Relaxed structures: MnRu on amorphous SiO2

The learned potential PET-MAD made the oxide and the electrode by melting and quenching. DFT then relaxed the atoms toward forces of 0.1 eV/Å.

A periodic stack of oxide and electrode (Mn48O68Ru47Si34), relaxed in r2SCAN:
197
Lattice="10.5 0 0 0 10.5 0 0 0 27.1232" pbc="T T T"
Si 0.925 6.379 0.002
O 1.465 2.114 0.305
Si 0.55 3.473 0.433
O 4.919 8.333 0.459
O 7.304 10.212 0.521
O 1.161 4.933 0.701
O 1.088 10.005 0.675
O 0.484 7.447 1.129
Si 5.895 5.484 1.405
O 9.919 3.305 1.598
O 7.17 6.553 1.558
O 4.438 6.138 1.688
Si 1.233 8.756 1.709
Si 4.251 7.755 1.803
O 2.758 8.312 1.93
Si 7.769 10.403 2.046
O 9.343 0.267 2.098
O 6.976 1.224 2.616
O 6.424 4.665 2.75
Si 7.546 5.877 3.029
O 7.477 9.115 2.989
Si 9.803 3.843 3.131
O 5.005 8.255 3.128
O 0.601 9.192 3.136
O 9.034 5.274 3.209
Si 10.345 0.105 3.369
O 0.995 1.264 3.45
O 0.823 3.891 3.755
Si 6.356 8.395 3.996
Si 6.383 1.385 4.082
O 9.044 2.769 4.053
O 4.992 2.162 4.208
O 7.131 6.933 4.185
Si 1.2 2.492 4.502
O 6.014 10.321 4.516
O 9.433 0.232 4.702
O 2.648 2.505 5.156
O 7.326 1.836 5.342
Si 9.113 1.712 5.378
Si 4.136 2.137 5.596
O 5.679 8.371 5.669
O 0.216 2.238 5.787
Si 5.491 9.957 6.042
O 4.207 0.508 6.154
O 4.703 3.188 6.649
O 8.821 1.395 7.007
O 6.613 10.426 7.107
Si 7.217 1.498 7.429
Ru 5.83 6.926 7.631
Ru 1.367 2.095 7.776
Ru 9.911 5.821 7.906
Ru 4.264 4.745 8.347
Mn 5.255 2.568 8.385
Ru 3.633 0.674 8.455
Mn 8.261 7.257 8.744
Ru 7.021 4.959 8.803
Ru 1.157 10.124 8.759
Ru 9.214 3.587 9.14
Mn 3.598 7.392 9.13
Mn 6.091 0.022 9.212
Ru 8.948 0.628 9.177
Ru 1.234 4.321 9.196
Mn 1.506 6.635 9.234
Mn 10.303 8.189 9.208
Mn 6.182 8.236 9.294
Mn 3.047 2.749 9.397
Mn 7.116 2.436 9.538
Mn 0.596 1.773 9.826
Mn 5.293 6.133 9.977
Mn 4.136 9.429 9.97
Mn 9.794 5.909 10.208
Mn 8.259 9.188 10.155
Mn 5.232 3.816 10.392
Mn 2.418 0.499 10.621
Mn 4.711 1.456 10.661
Ru 3.166 5.086 10.678
Mn 7.545 6.757 10.729
Ru 1.851 8.493 10.81
Mn 0.089 10.217 10.92
Mn 7.929 4.277 11.032
Mn 7.017 0.752 11.169
Mn 8.963 1.909 11.246
Mn 2.104 2.811 11.369
Ru 10.451 3.859 11.421
Mn 4.256 7.441 11.382
Mn 9.714 7.865 11.398
Ru 6.207 9.11 11.646
Ru 1.13 6.232 11.947
Mn 6.66 2.804 11.992
Mn 3.752 9.785 12.183
Ru 6.06 5.451 12.314
Mn 4.26 3.446 12.464
Ru 8.888 9.878 12.621
Ru 9.228 5.73 12.749
Ru 0.084 1.595 12.911
Mn 1.139 9.916 12.864
Ru 2.73 1.306 13.038
Ru 5.305 0.908 13.105
Mn 1.948 4.133 13.123
Mn 3.595 5.791 13.086
Ru 7.605 7.578 13.164
Ru 2.634 7.997 13.326
Mn 5.142 7.851 13.444
Mn 8.338 3.706 13.554
Ru 7.782 1.306 13.688
Ru 10.461 7.905 13.772
Ru 5.969 3.417 14.253
Mn 6.681 9.601 14.269
Mn 1.49 6.068 14.513
Mn 5.488 5.819 14.564
Mn 10.27 4.663 14.764
Mn 10.325 10.26 14.822
Mn 9.597 2.213 14.904
Ru 4.224 9.632 14.916
Mn 3.874 1.943 15.002
Ru 1.417 2.797 14.953
Ru 8.01 5.765 15.116
Ru 3.582 4.367 15.162
Mn 8.585 8.627 15.182
Mn 2.059 0.539 15.474
Mn 6.09 1.193 15.559
Ru 3.687 7.003 15.645
Mn 6.3 7.658 15.561
Ru 1.687 8.64 15.666
Ru 8.387 0.44 16.14
Ru 7.795 3.326 16.092
Ru 10.26 6.736 16.221
Mn 6.101 5.161 16.582
Ru 1.548 4.991 16.666
Mn 0.204 1.056 16.754
Ru 5.14 3.006 16.774
Ru 6.144 9.66 16.789
Mn 4.114 0.596 16.881
Ru 10.214 3.357 16.978
Ru 2.536 2.425 17.118
Ru 10.111 9.216 17.098
Ru 7.965 7.649 17.23
Mn 3.728 8.852 17.195
Ru 3.894 5.172 17.572
Ru 8.44 5.177 17.573
Ru 2.058 7.245 17.713
Ru 5.343 7.24 17.774
Ru 1.935 10.259 17.774
O 8.903 4.843 19.732
O 0.881 3.338 20.064
O 0.842 6.113 20.055
Si 0.011 4.701 20.278
O 2.097 0.889 21.049
O 2.107 8.538 21.145
Si 1.181 2.259 21.288
Si 8.368 5.083 21.332
Si 1.555 6.974 21.304
O 9.267 9.076 21.431
O 10.195 1.522 21.465
O 8.259 6.673 21.568
O 9.863 4.585 21.824
O 2.697 5.895 21.758
O 7.063 4.326 21.884
Si 1.997 9.994 21.948
Si 9.688 0.054 22.047
O 0.331 7.12 22.339
Si 9.312 7.681 22.299
O 1.973 3.282 22.37
O 4.492 4.059 22.641
O 8.274 0.376 22.736
Si 2.943 4.592 22.734
O 0.576 10.08 22.77
Si 6.042 3.78 23.059
O 3.056 10.142 23.163
O 6.394 2.196 23.284
Si 7.691 1.384 23.829
O 8.902 7.673 23.861
O 8.915 2.409 24.176
O 2.694 5.322 24.195
O 2.161 8.091 24.418
O 6.332 4.515 24.46
Si 2.616 9.663 24.66
Si 2.902 6.735 24.99
O 7.457 0.534 25.185
O 4.478 7.105 25.159
O 1.57 0.192 25.378
Si 8.984 7.24 25.425
O 6.41 8.768 25.532
O 3.925 9.656 25.599
Si 9.22 2.595 25.754
O 7.888 6.088 25.775
Si 7.049 4.705 25.897
O 10.379 6.555 25.898
Si 4.922 8.44 25.983
O 10.408 3.632 26.065
Si 7.564 9.716 26.138
O 8.84 8.7 26.157
O 7.884 3.358 26.311
O 9.806 1.173 26.391
O 2.39 6.653 26.516
Si 0.866 0.724 26.759
O 5.924 4.822 27.065

A periodic stack of oxide and electrode (Mn48O68Ru47Si34), relaxed in r2SCAN:
197
Lattice="10.5 0 0 0 10.5 0 0 0 25.0447" pbc="T T T"
Si 6.753 9.25 0.058
Si 6.604 4.033 0.44
Si 3.833 5.134 0.521
O 9.014 1.863 0.589
O 2.97 3.774 0.798
O 5.338 4.839 0.969
O 5.428 8.992 0.954
O 8.026 9.164 1.039
Si 4.059 9.897 0.987
Si 0.324 6.337 1.114
O 0.628 4.748 1.188
O 9.211 6.46 1.233
O 2.8 8.919 1.216
O 0.956 2.072 1.413
O 3.324 6.307 1.476
Si 1.607 3.558 1.645
O 7.745 4.193 1.586
Si 9.965 1.577 1.869
O 4.119 0.527 2.158
Si 2.673 7.609 2.154
Si 8.372 5.523 2.261
O 1.092 7.211 2.261
O 9.844 0.009 2.357
Si 8.37 9.774 2.497
O 7.393 0.54 2.73
O 7.179 6.383 2.921
O 9.498 2.542 3.086
O 1.828 3.659 3.248
O 5.661 2.383 3.411
O 9.473 5.184 3.399
O 3.509 8.029 3.458
Si 4.47 1.218 3.594
O 8.097 8.709 3.7
Si 6.771 1.3 4.008
Si 7.325 7.336 4.23
O 3.123 1.677 4.352
O 5.523 0.335 4.549
Si 1.985 2.803 4.604
Si 9.456 2.521 4.699
O 5.805 7.512 4.788
Si 4.143 7.527 4.874
O 8.017 1.751 4.979
O 0.537 2.009 5.007
Si 9.634 5.512 4.979
O 3.408 6.09 5.101
O 8.412 6.587 5.247
O 0.653 5.9 5.347
O 9.369 3.936 5.556
O 2.317 3.869 5.765
O 3.625 8.595 5.986
Si 2.16 5.567 6.093
Ru 0.681 1.228 7.148
Mn 2.522 8.181 7.535
Ru 8.872 9.548 7.494
Mn 9.702 3.467 7.675
Ru 4.721 9.332 7.662
Ru 6.855 0.577 7.887
Ru 7.381 3.085 8.124
Ru 2.498 3.527 8.062
Ru 5.695 5.078 8.209
Mn 0.858 9.604 8.182
Mn 2.55 6.054 8.317
Mn 10.374 5.152 8.548
Ru 9.288 7.31 8.461
Ru 6.677 7.955 8.503
Ru 2.694 0.836 8.637
Ru 4.856 2.585 8.656
Mn 4.394 7.258 8.7
Ru 9.294 1.085 8.931
Mn 7.981 5.432 9.038
Mn 0.754 2.412 9.229
Mn 5.084 0.333 9.469
Mn 3.159 9.17 9.585
Ru 1.153 7.527 9.727
Mn 9.747 9.277 9.801
Mn 3.993 4.518 9.873
Mn 7.507 9.902 9.86
Mn 7.133 1.716 10.045
Ru 9.096 3.502 10.128
Mn 6.449 3.976 10.249
Ru 1.506 4.685 10.155
Mn 1.119 0.024 10.336
Mn 5.91 6.275 10.268
Mn 2.894 2.471 10.399
Ru 7.945 7.518 10.675
Mn 9.84 6.235 10.773
Ru 3.383 6.745 10.774
Ru 5.37 8.691 10.807
Ru 9.285 0.638 11.472
Ru 5.021 2.564 11.541
Ru 3.745 0.139 11.582
Ru 0.831 2.391 11.645
Mn 6.235 0.437 11.775
Mn 2.195 8.712 11.817
Mn 10.278 8.664 11.84
Mn 7.689 5.215 11.934
Ru 4.977 5.208 12.156
Ru 7.725 2.612 12.254
Ru 2.65 4.398 12.387
Ru 10.106 4.455 12.351
Ru 1.183 6.514 12.356
Ru 7.805 9.254 12.464
Mn 6.287 7.206 12.704
Ru 1.117 0.106 12.794
Mn 9.081 6.925 13.111
Mn 3.928 7.537 13.062
Ru 2.929 1.948 13.195
Mn 5.335 9.327 13.284
Ru 9.795 1.938 13.745
Ru 6.268 3.934 13.761
Ru 5.383 1.553 13.94
Mn 1.26 3.474 14.117
Mn 8.691 4.35 14.14
Ru 9.624 9.794 14.129
Mn 3.148 9.89 14.054
Ru 1.232 8.204 14.21
Mn 7.419 0.416 14.471
Mn 4.894 5.911 14.525
Mn 7.276 6.112 14.512
Mn 0.047 5.746 14.564
Mn 2.375 5.71 14.579
Mn 7.291 8.379 14.647
Mn 3.904 3.817 14.71
Mn 1.256 1.132 15.063
Mn 7.789 2.505 15.081
Mn 3.951 7.885 15.394
Mn 3.512 1.53 15.552
Ru 9.364 7.536 15.669
Ru 5.41 9.8 15.689
Mn 9.445 1.006 16.048
Ru 10.182 3.251 16.066
Mn 2.089 3.49 16.198
Ru 6.243 4.403 16.217
Mn 2.651 9.862 16.222
Ru 6.033 7.119 16.292
Mn 2.068 7.534 16.274
Mn 7.875 9.849 16.305
Mn 5.949 1.568 16.44
Ru 8.671 5.216 16.369
Mn 3.719 5.462 16.414
Ru 0.274 9.578 16.403
Ru 1.052 5.582 16.734
Ru 4.278 3.135 17.15
Ru 1.76 1.341 17.322
Ru 7.815 2.299 17.328
Ru 4.261 0.528 17.67
O 7.525 9.069 19.326
O 9.396 0.458 19.647
O 1.775 0.775 19.774
O 6.668 6.211 19.805
O 4.438 1.401 20.038
O 6.989 1.271 20.068
Si 7.07 7.735 20.211
Si 7.939 10.447 20.179
O 1.344 4.709 20.321
Si 0.246 0.844 20.434
O 5.828 3.687 20.509
Si 3.045 1.071 20.817
Si 5.766 2.078 20.767
O 0.106 2.369 21.027
Si 6.479 5.1 21.039
O 6.015 8.437 21.293
Si 1.316 3.407 21.361
O 8.226 7.573 21.396
O 2.628 2.463 21.531
O 0.375 10.204 21.549
Si 1.619 5.712 21.617
O 3.121 6.261 21.556
O 7.907 4.659 21.7
O 7.928 10.091 21.793
O 3.358 10.38 21.855
O 0.681 6.957 22.023
O 5.568 5.873 22.152
Si 7.343 8.639 22.296
O 5.606 1.795 22.373
O 1.373 4.431 22.649
Si 4.191 6.522 22.739
Si 0.305 9.991 23.13
O 7.988 1.865 23.2
Si 8.491 4.761 23.219
O 4.036 8.108 23.165
Si 3.288 9.556 23.259
Si 10.359 7.205 23.405
O 9.144 6.188 23.459
O 9.805 8.749 23.458
O 1.722 9.417 23.613
O 10.442 0.947 23.737
Si 6.492 1.608 23.729
O 9.598 3.633 23.676
O 7.025 8.271 23.827
O 3.798 5.629 24.031
Si 9.326 2.079 24.059
O 7.195 4.717 24.16
O 6.525 0.147 24.357
O 3.877 10.447 24.499
O 0.777 6.915 24.71
O 6.118 2.567 24.983

A periodic stack of oxide and electrode (Mn48O68Ru47Si34), relaxed in r2SCAN:
197
Lattice="10.5 0 0 0 10.5 0 0 0 27.0395" pbc="T T T"
O 5.427 4.299 0.259
Si 3.635 7.473 0.349
Si 5.256 2.742 0.657
O 9.429 2.935 0.711
O 6.763 2.149 0.811
Si 0.349 3.744 0.845
Si 6.042 5.652 0.898
O 7.568 8.809 1.027
O 1.611 2.767 1.134
O 4.811 6.673 1.119
Si 8.232 2.165 1.518
O 2.897 8.385 1.456
O 8.7 0.631 1.716
O 2.581 0.457 1.832
O 4.232 2.589 1.922
Si 2.693 2.045 2.091
O 0.167 4.785 2.077
O 6.853 5.237 2.236
Si 8.213 9.673 2.224
Si 2.701 9.525 2.57
O 9.433 8.829 2.834
O 7.981 2.908 2.944
Si 7.508 4.377 3.441
O 7.114 9.893 3.385
O 1.406 9.19 3.467
O 2.278 2.352 3.624
Si 10.421 5.258 3.607
O 3.932 9.629 3.621
O 0.331 6.804 3.757
Si 0.077 8.387 3.872
O 8.848 5.098 4.003
O 5.031 6.557 4.113
O 6.304 4.231 4.543
O 0.905 4.406 4.577
O 3.586 4.328 4.712
Si 2.208 3.482 4.768
Si 4.972 5.095 4.871
Si 6.938 9.779 4.98
Si 4.095 9.91 5.207
O 5.575 0.084 5.381
O 6.709 8.2 5.37
O 10.136 8.723 5.412
Si 5.315 7.377 5.527
O 0.268 0.754 5.659
O 8.197 10.472 5.749
O 2.9 0.242 5.827
O 4.161 8.439 5.944
O 2.116 2.676 6.189
O 5.091 5.915 6.338
Si 1.66 1.099 6.423
Si 9.748 10.12 6.385
Mn 9.911 7.729 7.331
Ru 7.328 1.411 7.415
Ru 6.546 3.832 7.899
O 1.475 0.805 8.007
Ru 3.55 3.19 8.095
Ru 8.793 5.677 8.086
Mn 4.504 5.452 8.314
Mn 9.006 3.168 8.437
Ru 7.837 8.2 8.421
Mn 5.19 1.693 8.63
Ru 4.94 8.129 8.622
Mn 10.474 10.037 8.575
Ru 2.407 6.916 8.751
Mn 8.952 0.709 9.047
Mn 6.547 6.194 9.01
Mn 0.002 7.63 9.201
Ru 6.642 10.231 9.442
Ru 1.106 2.583 9.461
Ru 3.063 0.832 9.555
Mn 7.072 2.254 9.626
Mn 2.624 4.652 9.71
Ru 0.091 4.962 9.758
Mn 7.702 4.429 9.935
Ru 5.142 3.838 10.145
Mn 8.638 6.803 10.294
Ru 1.714 9.034 10.41
Mn 6.48 7.996 10.464
Mn 9.397 2.883 10.56
Ru 4.372 6.564 10.568
Ru 8.992 9.276 10.625
Mn 1.726 6.521 10.848
Ru 4.236 9.203 10.862
Ru 0.117 0.797 11.12
Ru 5.167 1.242 11.11
Mn 7.993 1.045 11.432
Mn 3.008 2.473 11.442
Ru 6.638 5.737 11.687
Mn 7.045 3.169 11.813
Mn 0.009 7.194 11.841
Mn 2.69 0.339 11.952
Ru 9.151 4.978 11.991
Mn 6.764 9.819 11.978
Ru 0.766 3.372 12.069
Ru 2.968 4.872 12.185
Ru 8.175 7.737 12.518
Mn 4.859 3.313 12.585
Ru 2.844 7.664 12.647
Ru 0.703 9.332 12.704
Ru 5.474 7.754 12.787
Ru 9.071 2.428 13.168
Mn 4.599 10.035 13.202
Mn 0.839 5.624 13.302
Mn 4.963 5.543 13.443
Mn 0.939 1.289 13.495
Ru 8.867 10.213 13.475
Ru 6.318 1.36 13.575
Mn 7.016 4.18 13.726
Mn 3.724 1.573 13.867
Mn 2.368 3.323 14.173
Mn 2.527 9.953 14.198
Mn 9.788 7.662 14.342
Mn 9.288 5.071 14.395
Ru 7.26 6.41 14.401
Mn 6.664 9.239 14.359
Ru 3.004 5.523 14.794
Mn 1.683 7.68 14.784
Mn 0.232 3.285 14.903
Ru 5.036 3.57 14.963
Ru 4.247 8.257 15.046
Mn 0.277 9.639 15.136
Mn 9.627 1.203 15.337
Mn 8.014 3.01 15.351
Mn 7.381 0.726 15.546
Mn 5.041 0.069 15.594
Mn 0.606 5.741 15.625
Mn 1.654 1.214 15.659
Mn 5.17 6.073 15.782
Mn 8.634 9.298 15.924
Mn 3.554 2.105 16.234
Mn 8.796 6.717 16.24
Ru 6.663 7.95 16.384
Ru 2.428 9.534 16.606
Ru 1.885 4.107 16.726
Ru 6.768 4.68 16.722
Ru 9.33 4.419 16.779
Ru 2.787 6.882 16.848
Ru 0.242 7.903 16.793
Ru 5.936 2.217 16.995
Mn 4.19 4.395 16.982
Mn 0.226 2.462 17.091
Ru 10.497 0.016 17.293
Ru 8.515 1.829 17.429
Ru 4.61 8.533 17.53
Ru 6.808 10.322 17.586
Ru 4.222 0.5 17.833
Ru 2.053 1.706 18.148
O 0.181 6.849 19.602
O 1.16 1.434 20.291
O 0.516 4.19 20.524
O 1.85 9.161 20.58
Si 0.745 7.933 20.741
Si 0.006 5.698 20.824
Si 1.798 0.186 21.221
Si 0.495 2.698 21.168
O 9.915 8.668 21.32
O 8.998 5.61 21.449
O 9.485 2.259 21.458
O 3.136 0.931 21.804
O 0.996 6.647 21.782
O 6.914 2.095 22.123
O 3.852 6.245 22.308
O 6.633 6.724 22.28
Si 8.43 1.56 22.449
O 0.773 0.041 22.483
O 1.382 2.741 22.532
O 8.6 10.477 22.548
O 3.802 3.601 22.616
Si 9.948 9.611 22.626
Si 7.958 5.854 22.676
Si 2.91 2.243 22.792
Si 5.217 6.783 23.073
O 7.338 4.489 23.255
Si 3.698 5.016 23.422
Si 7 2.96 23.537
O 5.002 8.253 23.69
O 8.729 6.594 23.881
O 8.423 2.233 23.961
O 10.079 8.834 24.013
O 5.048 5.577 24.213
O 3.25 1.722 24.282
O 5.759 2.64 24.493
O 2.496 4.925 24.505
Si 9.782 7.438 24.759
O 5.19 0.047 24.885
Si 4.674 1.555 25.029
O 0.65 6.644 24.967
Si 5.278 8.962 25.115
O 6.778 8.607 25.582
Si 1.636 5.619 25.706
O 9.169 7.777 26.216
O 4.227 8.442 26.231
O 0.738 4.541 26.528
O 4.461 1.911 26.575
O 2.597 6.418 26.737
Si 7.651 7.9 26.736
O 7.107 6.397 26.983

A periodic stack of oxide and electrode (Mn48O68Ru47Si34), relaxed in r2SCAN:
197
Lattice="10.5 0 0 0 10.5 0 0 0 27.5751" pbc="T T T"
O 7.795 8.594 0.351
Si 9.21 7.801 0.582
Si 6.353 9.038 0.927
O 2.62 0.391 0.978
O 10.075 8.904 1.35
Si 5.283 1.458 1.419
O 6.139 0.081 1.513
O 9.423 6.446 1.503
O 5.904 2.895 1.972
O 6.171 7.908 2.044
O 0.491 0.581 2.194
O 1.52 6.218 2.216
O 3.655 4.516 2.307
Si 2.096 0.87 2.471
O 3.994 1.737 2.518
Si 10.461 5.859 2.632
Si 10.028 9.895 2.6
O 10.398 4.243 2.804
Si 4.556 3.296 2.876
Si 2.904 5.824 2.976
O 3.985 7.022 3.066
O 8.57 10.491 3.08
O 1.703 2.339 3.159
Si 5.488 7.512 3.415
O 2.622 10.242 3.551
Si 0.343 3.014 3.784
O 0.1 9.127 3.902
O 9.469 2.2 4.118
O 10.072 6.454 4.093
O 6.351 6.372 4.209
O 5.585 8.849 4.326
Si 8.502 0.925 4.434
O 4.794 3.605 4.433
O 2.485 5.517 4.495
O 6.947 1.299 4.832
Si 2.927 10.217 5.145
O 0.922 3.501 5.233
O 4.074 0.897 5.263
Si 0.009 9.546 5.462
O 9.247 0.077 5.635
Si 1.817 4.742 5.736
Si 9.937 6.604 5.703
Si 5.615 1.12 5.817
Si 6.737 6.282 5.797
O 3.647 8.941 5.91
Si 5.287 8.872 5.934
O 1.437 10.257 5.859
O 8.355 6.195 6.03
Si 4.771 3.864 6.051
O 10.183 8.137 6.211
O 5.903 5 6.396
O 0.683 5.748 6.388
O 3.214 4.243 6.533
O 6.032 7.568 6.53
O 5.906 10.22 6.598
O 5.399 2.491 6.668
Ru 6.806 5.326 8.924
Ru 8.694 0.501 9.199
Ru 1.503 1.369 9.228
Ru 2.71 3.998 9.248
Ru 1.862 9.118 9.342
Ru 0.158 3.619 9.434
Ru 4.01 1.247 9.48
Ru 8.076 3.052 9.637
Mn 9.094 5.439 9.59
Ru 0.98 6.281 9.563
Ru 9.704 8.252 9.591
Ru 5.416 3.343 9.803
Ru 5.267 7.444 9.995
Mn 7.337 9.39 10.106
Mn 7.702 7.074 10.306
Mn 6.581 1.214 10.361
Mn 0.063 10.391 10.511
Ru 4.97 9.757 10.61
Ru 3.412 5.746 10.817
Mn 3.022 2.787 11.048
Mn 5.863 5.408 11.083
Ru 2.512 0.21 11.24
Mn 3.044 8.088 11.235
Mn 1.066 4.69 11.395
Mn 0.858 8.357 11.364
Ru 0.794 2.178 11.546
Mn 9.371 3.921 11.472
Mn 10.083 6.513 11.465
Ru 8.743 1.352 11.603
Mn 8.946 9.21 11.718
Ru 6.876 3.224 11.915
Mn 7.987 5.689 11.997
Ru 4.857 1.491 12.188
Mn 6.771 10.323 12.244
Mn 4.487 4.026 12.314
Ru 6.541 7.869 12.357
Mn 4.505 6.788 12.717
Mn 4.274 9.469 12.917
Ru 1.984 6.59 12.963
Ru 10.447 0.072 13.244
Ru 2.16 3.79 13.278
Mn 2.103 9.11 13.413
Ru 2.58 1.097 13.632
Ru 10.054 2.669 13.628
Mn 6.192 5.283 13.587
Ru 10.215 5.292 13.602
Ru 10.2 7.946 13.607
Ru 7.734 1.415 14.007
Mn 8.105 4.012 13.989
Mn 8.123 6.649 14.044
Ru 8.087 9.243 14.034
Ru 5.701 2.996 14.24
Mn 5.363 0.569 14.386
Mn 3.827 4.964 14.482
Mn 3.702 7.608 14.582
Mn 5.75 8.879 14.615
Mn 5.615 6.519 15.219
Mn 1.506 5.248 15.267
Mn 1.172 10.367 15.34
Mn 3.746 2.38 15.44
Ru 1.362 2.591 15.383
Ru 1.476 7.857 15.45
Ru 3.56 10.039 15.569
Ru 9.65 1.282 15.737
Mn 9.811 4.107 15.729
Mn 9.853 6.588 15.776
Mn 7.617 5.306 15.891
Mn 9.807 9.192 15.946
Mn 7.579 2.984 16.021
Mn 7.376 10.351 16.095
Ru 7.583 7.854 16.222
Mn 5.363 4.194 16.334
Mn 5.902 1.568 16.432
Ru 3.388 6.386 16.666
Mn 5.145 8.469 16.821
Mn 2.679 4.01 16.92
Mn 2.272 1.074 17.116
Mn 0.772 5.389 17.311
Mn 5.773 6.114 17.526
Ru 0.278 2.927 17.627
Mn 2.616 8.671 17.565
Mn 8.718 4.103 17.744
Ru 0.32 0.181 17.795
Ru 8.352 1.484 17.848
Ru 0.267 7.943 17.839
Ru 4.199 2.258 17.868
Ru 8.69 6.325 17.928
Ru 8.545 9.409 18.003
Mn 4.019 10.279 17.955
Ru 6.585 3.458 18.284
Mn 4.257 4.676 18.396
Ru 6.196 10.499 18.35
Mn 4.066 7.574 18.732
Ru 6.624 7.851 18.656
Ru 2.401 5.83 19.025
Si 0.133 8.818 20.048
O 7.458 10.22 20.088
O 0.38 10.498 20.312
O 6.834 7.74 20.829
O 1.385 8.274 20.998
O 4.162 7.979 21.071
O 9.335 8.575 21.093
Si 7.813 9.109 21.172
O 2.624 5.98 21.331
O 5.212 5.569 21.435
O 1.03 2.222 21.584
Si 5.525 7.168 21.59
Si 2.633 7.604 21.647
Si 0.506 0.695 21.759
O 3.281 3.57 21.952
Si 3.799 5.078 22.088
Si 1.84 3.167 22.611
O 7.379 9.436 22.718
O 9.673 0.58 22.753
O 1.405 10.373 22.901
O 0.985 4.5 23.046
O 5.776 7.446 23.16
O 2.617 7.749 23.259
O 3.865 5.512 23.657
Si 6.719 8.549 23.896
Si 0.11 10.369 23.934
O 2.151 2.392 23.992
Si 3.08 6.718 24.43
Si 0.622 5.069 24.542
O 9.891 6.133 24.461
O 10.213 8.902 24.485
O 7.863 7.798 24.759
O 5.728 9.389 24.866
Si 9.439 7.586 25.072
O 0.282 0.941 25.158
O 1.839 5.969 25.15
Si 1.221 2.271 25.313
O 0.42 3.704 25.446
O 3.885 7.584 25.523
Si 4.558 9.005 25.929
O 3.449 10.191 26.077
O 2.213 2.029 26.559
O 9.717 7.48 26.664
Si 3.205 0.899 27.144
O 5.23 8.83 27.379
O 4.663 1.566 27.505
